Relaxed surfaces of Lu2Sn2O7 (Fd-3m)

Miller indices refer to the conventional cell with roughly a = 10.3 Å. A slab's termination, or an adsorbate's site, needn't be the most stable one. Unless it was free, the lattice is the bulk crystal's, which may come from another functional.

A (111) slab (32 Lu, 112 O and 32 Sn atoms), relaxed in r2SCAN with the first 76 atoms held:
176
Lattice="14.5661 0 0 -7.283 12.6146 0 0 0 27.1332" pbc="T T F"
Sn 1.821 1.051 11.544
Lu 5.462 1.051 11.544
Sn 9.104 1.051 11.544
Lu 12.745 1.051 11.544
Sn 0 4.205 11.544
Sn 3.642 4.205 11.544
Sn 7.283 4.205 11.544
Sn 10.925 4.205 11.544
Sn -1.821 7.359 11.544
Lu 1.821 7.359 11.544
Sn 5.462 7.359 11.544
Lu 9.104 7.359 11.544
Sn -3.642 10.512 11.544
Sn 0 10.512 11.544
Sn 3.642 10.512 11.544
Sn 7.283 10.512 11.544
O -1.821 3.446 12.08
O 5.462 3.446 12.08
O -3.388 6.161 12.08
O -0.254 6.161 12.08
O 3.895 6.161 12.08
O 7.03 6.161 12.08
O -5.462 9.754 12.08
O 1.821 9.754 12.08
O -7.03 12.468 12.08
O -3.895 12.468 12.08
O 0.254 12.468 12.08
O 3.388 12.468 12.08
O 1.821 1.344 13.567
O 9.104 1.344 13.567
O 0.254 4.059 13.567
O 3.388 4.059 13.567
O 7.537 4.059 13.567
O 10.671 4.059 13.567
O -1.821 7.651 13.567
O 5.462 7.651 13.567
O -3.388 10.366 13.567
O -0.254 10.366 13.567
O 3.895 10.366 13.567
O 7.03 10.366 13.567
O 5.462 1.051 13.774
O 12.745 1.051 13.774
O 1.821 7.359 13.774
O 9.104 7.359 13.774
Lu 0 0 14.517
Lu 3.642 0 14.517
Lu 7.283 0 14.517
Lu 10.925 0 14.517
Lu -1.821 3.154 14.517
Sn 1.821 3.154 14.517
Lu 5.462 3.154 14.517
Sn 9.104 3.154 14.517
Lu -3.642 6.307 14.517
Lu 0 6.307 14.517
Lu 3.642 6.307 14.517
Lu 7.283 6.307 14.517
Lu -5.462 9.461 14.517
Sn -1.821 9.461 14.517
Lu 1.821 9.461 14.517
Sn 5.462 9.461 14.517
O -1.821 5.256 15.26
O 5.462 5.256 15.26
O -5.462 11.563 15.26
O 1.821 11.563 15.26
O 0.254 2.249 15.467
O 3.388 2.249 15.467
O 7.537 2.249 15.467
O 10.671 2.249 15.467
O 1.821 4.963 15.467
O 9.104 4.963 15.467
O -3.388 8.556 15.467
O -0.254 8.556 15.467
O 3.895 8.556 15.467
O 7.03 8.556 15.467
O -1.821 11.271 15.467
O 5.462 11.271 15.467
O -1.821 3.26 7.645
O -3.549 6.254 7.645
O -0.092 6.254 7.645
O 3.728 6.251 7.705
O 7.197 6.251 7.705
O -5.457 9.564 7.705
O 1.815 9.564 7.705
O -7.191 12.568 7.705
O 3.55 12.568 7.705
O 1.807 3.161 8.025
O 9.117 3.161 8.025
O -1.821 9.446 8.025
O 5.462 9.461 8.046
Sn -1.821 5.256 8.353
Sn 5.462 5.505 8.447
Sn -5.678 11.439 8.447
Sn 2.037 11.439 8.447
Lu -0.1 2.183 8.562
Lu 11.025 2.183 8.562
Lu 1.701 5.302 8.562
Lu 9.224 5.302 8.562
Lu -3.621 8.283 8.562
Lu -0.02 8.283 8.562
Lu 3.645 8.412 8.628
Lu 7.279 8.412 8.628
Lu 5.462 11.559 8.628
Lu 3.447 2.215 8.877
Lu 7.477 2.215 8.877
Lu -1.821 11.339 8.877
O 5.462 1.051 9.013
O 12.745 1.076 9.434
O 1.8 7.346 9.434
O 9.125 7.346 9.434
O 2.04 0.639 9.465
O 8.885 0.639 9.465
O 4.108 4.222 9.465
O 6.816 4.222 9.465
O -0.312 4.385 9.537
O 11.236 4.385 9.537
O -1.821 6.999 9.537
O -3.889 10.908 9.465
O 0.248 10.908 9.465
O 5.462 7.112 9.57
O 3.428 10.636 9.57
O 7.497 10.636 9.57
O 0.324 2.253 10.963
O 10.601 2.253 10.963
O 1.852 4.9 10.963
O 9.073 4.9 10.963
O -3.349 8.615 10.963
O -0.293 8.615 10.963
O 3.417 2.232 11.063
O 7.508 2.232 11.063
O 3.885 8.55 11.052
O 7.04 8.55 11.052
O -1.821 11.304 11.063
O 5.462 11.282 11.052
O 11.038 0.061 16.831
O 14.453 0.061 16.831
O 12.745 3.043 16.804
O 0.096 6.363 16.804
O 3.532 6.375 16.831
O 7.392 6.375 16.831
O 10.829 6.363 16.804
O 1.825 9.332 16.831
O 9.1 9.332 16.831
O 3.938 0.171 17.209
O 6.987 0.171 17.209
O 5.462 2.812 17.209
Lu -1.821 5.256 17.365
Lu 5.462 5.353 17.397
Lu -5.546 11.515 17.397
Lu 1.904 11.515 17.397
Sn -0.128 2.072 17.508
Sn 11.052 2.072 17.508
Sn 3.511 2.178 17.48
Sn 7.413 2.178 17.48
Sn 1.783 5.382 17.508
Sn 9.141 5.382 17.508
Sn -3.732 8.314 17.508
Sn 0.09 8.314 17.508
Sn 3.558 8.362 17.5
Sn 7.366 8.362 17.5
Sn -1.821 11.413 17.48
Sn 5.462 11.659 17.5
O 1.754 1.369 18.064
O 9.171 1.369 18.064
O 0.26 4.055 18.06
O 3.333 4.104 18.064
O 7.591 4.104 18.064
O 10.664 4.055 18.06
O 5.462 7.65 18.058
O -1.821 7.659 18.06
O -3.4 10.296 18.064
O -0.241 10.296 18.064
O 3.894 10.367 18.058
O 7.031 10.367 18.058
O 12.745 1.077 18.497
O 1.798 7.345 18.497
O 9.126 7.345 18.497
